Relaxed surfaces of InTi3N2 (P63/mmc)

Miller indices refer to the conventional cell with roughly a = 3.1 Å, c = 18.8 Å. A slab's termination, or an adsorbate's site, needn't be the most stable one. Unless it was free, the lattice is the bulk crystal's, which may come from another functional.

A (0001) slab with F added as an adsorbate (1 F, 8 In, 16 N and 24 Ti atoms), relaxed in r2SCAN with the first 26 atoms held:
49
Lattice="3.0545 5.2905 0 -3.0545 5.2905 0 0 0 33.5239" pbc="T T F"
In 0 4.544 6.128
In 0 9.835 6.128
Ti 0 1.848 8.491
Ti -1.527 4.464 8.54
Ti 1.527 4.464 8.54
Ti 0 7.138 8.491
N -1.527 6.26 9.539
N 1.527 6.26 9.539
N 0 3.578 9.605
N 0 8.868 9.605
Ti 0 0.074 10.803
Ti -1.527 2.706 10.818
Ti 1.527 2.706 10.818
Ti 0 5.364 10.803
N 0 1.829 12.053
N -1.527 4.476 12.052
N 1.527 4.476 12.052
N 0 7.119 12.053
Ti 0 3.593 13.108
Ti -1.527 6.236 13.107
Ti 1.527 6.236 13.107
Ti 0 8.884 13.108
In 0 0.068 15.513
In -1.527 2.713 15.511
In 1.527 2.713 15.511
In 0 5.358 15.513
Ti 0 3.593 17.91
Ti -1.526 6.236 17.918
Ti 1.526 6.236 17.918
Ti 0 8.882 17.916
N 0 1.83 18.982
N -1.527 4.473 18.981
N 1.527 4.473 18.981
N 0 7.126 18.964
Ti 0 0.068 20.215
Ti -1.513 2.717 20.225
Ti 1.513 2.717 20.225
Ti 0 5.344 20.208
N 0 3.596 21.418
N -1.551 6.236 21.452
N 1.551 6.236 21.452
N 0 8.904 21.478
Ti -1.472 4.498 22.543
Ti 1.472 4.498 22.543
Ti 0 7.117 22.467
Ti 0 1.876 22.587
F 0 10.51 23.694
In -1.487 7.682 24.957
In 1.487 7.682 24.957

A (0001) slab with F added as an adsorbate (1 F, 8 In, 16 N and 24 Ti atoms), relaxed in r2SCAN with the first 26 atoms held:
49
Lattice="3.0545 5.2905 0 -3.0545 5.2905 0 0 0 33.5239" pbc="T T F"
In 0 4.544 6.128
In 0 9.835 6.128
Ti 0 1.848 8.491
Ti -1.527 4.464 8.54
Ti 1.527 4.464 8.54
Ti 0 7.138 8.491
N -1.527 6.26 9.539
N 1.527 6.26 9.539
N 0 3.578 9.605
N 0 8.868 9.605
Ti 0 0.074 10.803
Ti -1.527 2.706 10.818
Ti 1.527 2.706 10.818
Ti 0 5.364 10.803
N 0 1.829 12.053
N -1.527 4.476 12.052
N 1.527 4.476 12.052
N 0 7.119 12.053
Ti 0 3.593 13.108
Ti -1.527 6.236 13.107
Ti 1.527 6.236 13.107
Ti 0 8.884 13.108
In 0 0.068 15.513
In -1.527 2.713 15.511
In 1.527 2.713 15.511
In 0 5.358 15.513
Ti 0 3.59 17.92
Ti -1.526 6.236 17.919
Ti 1.528 6.238 17.916
Ti 0.002 8.881 17.92
N 0.007 1.827 18.977
N -1.526 4.477 18.97
N 1.528 4.474 18.966
N -0.005 7.118 18.977
Ti -0.015 0.052 20.224
Ti -1.526 2.711 20.155
Ti 1.528 2.74 20.244
Ti 0.017 5.342 20.224
N -1.527 6.221 21.399
N 1.529 6.218 21.416
N 0.01 3.613 21.491
N -0.008 8.904 21.492
Ti 0 1.813 22.445
Ti 0.002 7.103 22.444
Ti -1.526 4.484 22.47
Ti 1.528 4.518 22.771
F 1.535 4.436 24.65
In -1.525 7.132 24.893
In 1.529 7.227 24.881

A (0001) slab (8 In, 16 N and 24 Ti atoms), relaxed in r2SCAN with the first 26 atoms held:
48
Lattice="3.0545 5.2905 0 -3.0545 5.2905 0 0 0 33.5239" pbc="T T F"
In 0 4.544 6.128
In 0 9.835 6.128
Ti 0 1.848 8.491
Ti -1.527 4.464 8.54
Ti 1.527 4.464 8.54
Ti 0 7.138 8.491
N -1.527 6.26 9.539
N 1.527 6.26 9.539
N 0 3.578 9.605
N 0 8.868 9.605
Ti 0 0.074 10.803
Ti -1.527 2.706 10.818
Ti 1.527 2.706 10.818
Ti 0 5.364 10.803
N 0 1.829 12.053
N -1.527 4.476 12.052
N 1.527 4.476 12.052
N 0 7.119 12.053
Ti 0 3.593 13.108
Ti -1.527 6.236 13.107
Ti 1.527 6.236 13.107
Ti 0 8.884 13.108
In 0 0.068 15.513
In -1.527 2.713 15.511
In 1.527 2.713 15.511
In 0 5.358 15.513
Ti 0 3.599 17.916
Ti -1.527 6.246 17.914
Ti 1.527 6.246 17.914
Ti 0 8.889 17.917
N 0 1.84 18.972
N -1.528 4.482 18.971
N 1.528 4.482 18.971
N 0 7.131 18.971
Ti 0 0.07 20.207
Ti -1.527 2.728 20.222
Ti 1.527 2.728 20.222
Ti 0 5.361 20.206
N -1.527 6.232 21.419
N 1.527 6.232 21.419
N 0 3.624 21.481
N 0 8.915 21.482
Ti 0 1.828 22.487
Ti -1.527 4.502 22.535
Ti 1.527 4.502 22.535
Ti 0 7.118 22.486
In -1.527 7.19 24.897
In 1.527 7.19 24.897
